Relaxed crystal structures

KGe3AsP2 (Pnma), relaxed in r2SCAN+rVV10:
{"group": "Pnma", "cell": {"a": 9.749, "b": 3.715, "c": 18.7}, "sites": [["K", "4c", 0.237, 0.75, 0.0457], ["Ge", "4c", 0.5105, 0.25, 0.1268], ["Ge", "4c", 0.6077, 0.25, 0.2551], ["Ge", "4c", 0.8385, 0.75, 0.1565], ["As", "4c", 0.766, 0.75, 0.28], ["P", "4c", 0.9831, 0.25, 0.1355], ["P", "4c", 0.6475, 0.75, 0.0837]]}

HgGeSe (Imm2), relaxed in r2SCAN+rVV10:
{"group": "Imm2", "cell": {"a": 12.853, "b": 4.083, "c": 6.165}, "sites": [["Hg", "4c", 0.3564, 0, 0.97], ["Ge", "2a", 0, 0, -0.0242], ["Ge", "2b", 0, 0.5, 0.194], ["Se", "4c", 0.1589, 0, 0.7663]]}

AlGeP (P3m1), relaxed in r2SCAN+rVV10:
{"group": "P3m1", "cell": {"a": 3.911, "c": 9.62}, "sites": [["Al", "1a", 0, 0, 0], ["Al", "1b", "1/3", "2/3", 0.327], ["Ge", "1a", 0, 0, 0.7413], ["Ge", "1c", "2/3", "1/3", 0.6524], ["P", "1b", "1/3", "2/3", 0.0817], ["P", "1c", "2/3", "1/3", 0.407]]}

AlGeP (Imm2), relaxed in r2SCAN+rVV10:
{"group": "Imm2", "cell": {"a": 11.775, "b": 3.918, "c": 5.533}, "sites": [["Al", "4c", 0.3292, 0, 0.015], ["Ge", "2a", 0, 0, 0.0023], ["Ge", "2b", 0, 0.5, 0.258], ["P", "4c", 0.1659, 0, 0.7623]]}
